Relaxed structures: Cu(111) on Cu2O(111) (cuprite structure)

The metal film is strained to fit the substrate, and the learned potential PET-MAD placed it. DFT then relaxed the substrate's upper half and the film's two nearest planes, with the rest of the film rigid.

The substrate's slab alone (48 Cu and 24 O atoms), relaxed in r2SCAN+rVV10:
72
Lattice="8.9708 5.1793 0 -8.9708 5.1793 0 0 0 27.3167" pbc="T T F"
O -8.527 5.028 5.5
O -2.547 5.028 5.5
O 3.434 5.028 5.5
Cu -2.562 3.344 6.139
Cu 3.418 3.344 6.139
Cu 0.428 8.524 6.139
Cu -4.051 5.77 6.181
Cu 1.93 5.77 6.181
Cu 7.91 5.77 6.181
Cu -7.151 5.974 6.198
Cu -1.171 5.974 6.198
Cu 4.81 5.974 6.198
Cu -4.913 3.242 6.388
Cu 1.068 3.242 6.388
Cu -1.922 8.421 6.388
O -2.555 1.579 6.677
O -5.546 6.758 6.677
O 0.435 6.758 6.677
O -0.022 3.451 7.92
O 5.958 3.451 7.92
O 2.968 8.63 7.92
Cu -2.826 1.663 8.526
Cu -5.816 6.842 8.526
Cu 0.164 6.842 8.526
Cu 0.027 1.746 8.591
Cu -7.46 4.321 8.583
Cu -1.48 4.321 8.583
Cu 4.501 4.321 8.583
Cu -2.964 6.925 8.591
Cu 3.017 6.925 8.591
Cu -4.535 4.311 8.654
Cu 1.445 4.311 8.654
Cu 7.426 4.311 8.654
O 0 0 9.155
O -2.99 5.179 9.155
O 2.99 5.179 9.155
O 2.922 1.769 10.328
O 5.89 6.84 10.328
O 0.001 6.857 10.339
Cu 4.493 2.618 10.805
Cu 1.373 2.65 10.803
Cu 1.503 7.815 10.833
Cu -1.563 2.515 10.936
Cu -0.03 5.113 10.93
Cu 5.936 5.1 10.928
Cu -6.027 5.205 10.914
Cu -1.524 7.697 10.92
Cu 4.404 7.784 10.868
Cu 2.962 4.912 11.005
Cu -3.032 4.966 10.998
Cu 0.009 10.138 11.002
O -0.113 3.417 11.618
O -6.009 3.507 11.586
O -2.984 8.575 11.598
O 2.938 4.47 12.838
O -3.076 4.638 12.842
O 0.005 9.769 12.84
Cu 2.827 7.367 12.948
Cu 0.256 2.211 13.013
Cu -3.402 7.418 13.031
Cu 7.467 5.599 13.246
Cu -3.118 2.83 13.261
Cu 1.449 5.441 13.34
Cu 4.423 5.486 13.281
Cu -1.56 5.612 13.273
Cu 0.114 7.969 13.291
Cu 2.941 2.692 13.405
Cu -7.469 5.438 13.468
Cu -4.59 5.458 13.471
O -0.019 6.292 13.945
O 5.919 6.311 13.864
O -6.036 6.233 14.2

The substrate's slab alone (48 Cu and 24 O atoms), relaxed in r2SCAN+rVV10:
72
Lattice="8.9708 5.1793 0 -8.9708 5.1793 0 0 0 27.3167" pbc="T T F"
O -8.527 5.028 5.5
O -2.547 5.028 5.5
O 3.434 5.028 5.5
Cu -2.562 3.344 6.139
Cu 3.418 3.344 6.139
Cu 0.428 8.524 6.139
Cu -4.051 5.77 6.181
Cu 1.93 5.77 6.181
Cu 7.91 5.77 6.181
Cu -7.151 5.974 6.198
Cu -1.171 5.974 6.198
Cu 4.81 5.974 6.198
Cu -4.913 3.242 6.388
Cu 1.068 3.242 6.388
Cu -1.922 8.421 6.388
O -2.555 1.579 6.677
O -5.546 6.758 6.677
O 0.435 6.758 6.677
O -0.022 3.451 7.92
O 5.958 3.451 7.92
O 2.968 8.63 7.92
Cu -2.826 1.663 8.526
Cu -5.816 6.842 8.526
Cu 0.164 6.842 8.526
Cu 0.027 1.746 8.591
Cu -7.46 4.321 8.583
Cu -1.48 4.321 8.583
Cu 4.501 4.321 8.583
Cu -2.964 6.925 8.591
Cu 3.017 6.925 8.591
Cu -4.535 4.311 8.654
Cu 1.445 4.311 8.654
Cu 7.426 4.311 8.654
O 0 0 9.155
O -2.99 5.179 9.155
O 2.99 5.179 9.155
O -3.019 1.743 10.332
O 2.962 1.743 10.332
O -0.029 6.922 10.332
Cu -1.463 2.598 10.844
Cu -4.454 7.777 10.844
Cu 1.527 7.777 10.844
Cu 1.454 2.595 10.928
Cu -6.028 5.176 10.917
Cu -0.048 5.176 10.917
Cu 5.933 5.176 10.917
Cu -1.536 7.774 10.927
Cu 4.445 7.774 10.928
Cu -3.168 5.231 11.001
Cu 2.813 5.231 11.001
Cu 8.793 5.231 11.001
O -5.983 3.466 11.591
O -0.003 3.466 11.591
O 5.978 3.466 11.591
O -3.442 5.297 12.847
O 2.539 5.297 12.847
O 8.52 5.297 12.847
Cu -1.085 3.625 13.129
Cu 4.895 3.625 13.129
Cu 1.905 8.804 13.129
Cu 1.152 0.903 13.317
Cu -1.838 6.083 13.317
Cu 4.142 6.083 13.317
Cu -4.936 6.286 13.333
Cu 1.045 6.286 13.333
Cu 7.025 6.286 13.333
Cu -3.434 3.526 13.378
Cu 2.547 3.526 13.378
Cu -0.443 8.706 13.378
O 2.531 1.84 14.016
O -0.459 7.02 14.016
O 5.521 7.02 14.016

The strained film alone (64 Cu atoms), relaxed in r2SCAN+rVV10:
64
Lattice="8.9708 5.1793 0 -8.9708 5.1793 0 0 0 27.3167" pbc="T T F"
Cu -0.854 0.801 16.423
Cu -3.096 2.096 16.423
Cu 1.389 2.096 16.423
Cu -5.339 3.39 16.423
Cu -0.854 3.39 16.423
Cu 3.632 3.39 16.423
Cu -7.582 4.685 16.423
Cu -3.096 4.685 16.423
Cu 1.389 4.685 16.423
Cu 5.875 4.685 16.423
Cu -5.339 5.98 16.423
Cu -0.854 5.98 16.423
Cu 3.632 5.98 16.423
Cu -3.096 7.275 16.423
Cu 1.389 7.275 16.423
Cu -0.854 8.57 16.423
Cu -0.106 2.095 18.408
Cu -2.348 3.39 18.408
Cu 2.137 3.39 18.408
Cu -4.591 4.685 18.408
Cu -0.106 4.685 18.408
Cu 4.38 4.685 18.408
Cu -6.834 5.98 18.408
Cu -2.348 5.98 18.408
Cu 2.137 5.98 18.408
Cu 6.622 5.98 18.408
Cu -4.591 7.275 18.408
Cu -0.106 7.275 18.408
Cu 4.38 7.275 18.408
Cu -2.348 8.57 18.408
Cu 2.137 8.57 18.408
Cu -0.106 9.864 18.408
Cu 0.643 0.801 20.398
Cu -1.599 2.096 20.398
Cu 2.886 2.096 20.398
Cu -3.842 3.391 20.398
Cu 0.643 3.391 20.398
Cu 5.129 3.391 20.398
Cu -6.085 4.685 20.398
Cu -1.599 4.685 20.398
Cu 2.886 4.685 20.398
Cu 7.372 4.685 20.398
Cu -3.842 5.98 20.398
Cu 0.643 5.98 20.398
Cu 5.129 5.98 20.398
Cu -1.599 7.275 20.398
Cu 2.886 7.275 20.398
Cu 0.643 8.57 20.398
Cu -0.852 0.801 22.454
Cu -3.095 2.096 22.454
Cu 1.391 2.096 22.454
Cu -5.337 3.391 22.454
Cu -0.852 3.391 22.454
Cu 3.634 3.391 22.454
Cu -7.58 4.685 22.454
Cu -3.095 4.685 22.454
Cu 1.391 4.685 22.454
Cu 5.876 4.685 22.454
Cu -5.337 5.98 22.454
Cu -0.852 5.98 22.454
Cu 3.634 5.98 22.454
Cu -3.095 7.275 22.454
Cu 1.391 7.275 22.454
Cu -0.852 8.57 22.454
